Relaxed point defects in Ti2Co3Ni3 (Pmmm)

Each is one defect in a periodic cell, named by the atoms that it adds and removes. Nearby atoms may have rearranged, and its site needn't be the most stable one. Unless it was free, the lattice is the bulk crystal's, which may come from another functional.

One interstitial H atom (Co15HNi15Ti10, net moment 12.3 μB), relaxed in r2SCAN with the lattice free:
41
Lattice="7.0905 -3.5825 0.0003 17.7255 -0.0017 0.0013 3.5456 0.0001 7.2279" pbc="T T T"
Co 5.301 -1.812 1.771
Co 8.852 -1.806 1.772
Co 12.392 -1.81 1.774
Co 15.938 -1.81 1.795
Co 19.487 -1.808 1.774
Ti 3.531 -0.018 1.758
Ti 7.062 -0.027 1.769
Ti 10.636 -0.022 1.773
Ti 14.151 -0.013 1.772
Ti 17.727 -0.01 1.772
Ni 7.077 -1.808 3.592
Ni 10.621 -1.809 3.592
Ni 14.164 -1.811 3.591
Ni 17.712 -1.81 3.592
Ni 21.26 -1.808 3.594
Ni 5.304 -0.017 3.592
Ni 8.846 -0.017 3.587
Ni 12.394 -0.016 3.6
Ni 15.939 -0.02 3.584
Ni 19.487 -0.019 3.598
Co 8.846 -1.811 5.412
Co 12.397 -1.806 5.413
Co 15.937 -1.811 5.411
Co 19.485 -1.809 5.39
Co 23.032 -1.809 5.411
Ti 3.545 -0.008 5.414
Ti 7.077 -0.017 5.425
Ti 10.606 -0.027 5.413
Ti 14.182 -0.024 5.412
Ti 17.697 -0.014 5.412
Co 10.622 -1.809 7.206
Co 14.169 -1.806 7.206
Co 17.68 -1.81 7.206
H 19.485 -1.809 7.206
Co 21.289 -1.809 7.207
Co 24.8 -1.812 7.206
Ni 5.305 -0.015 7.206
Ni 8.849 -0.019 7.206
Ni 12.394 -0.033 7.206
Ni 15.939 -0.018 7.206
Ni 19.484 -0.003 7.207
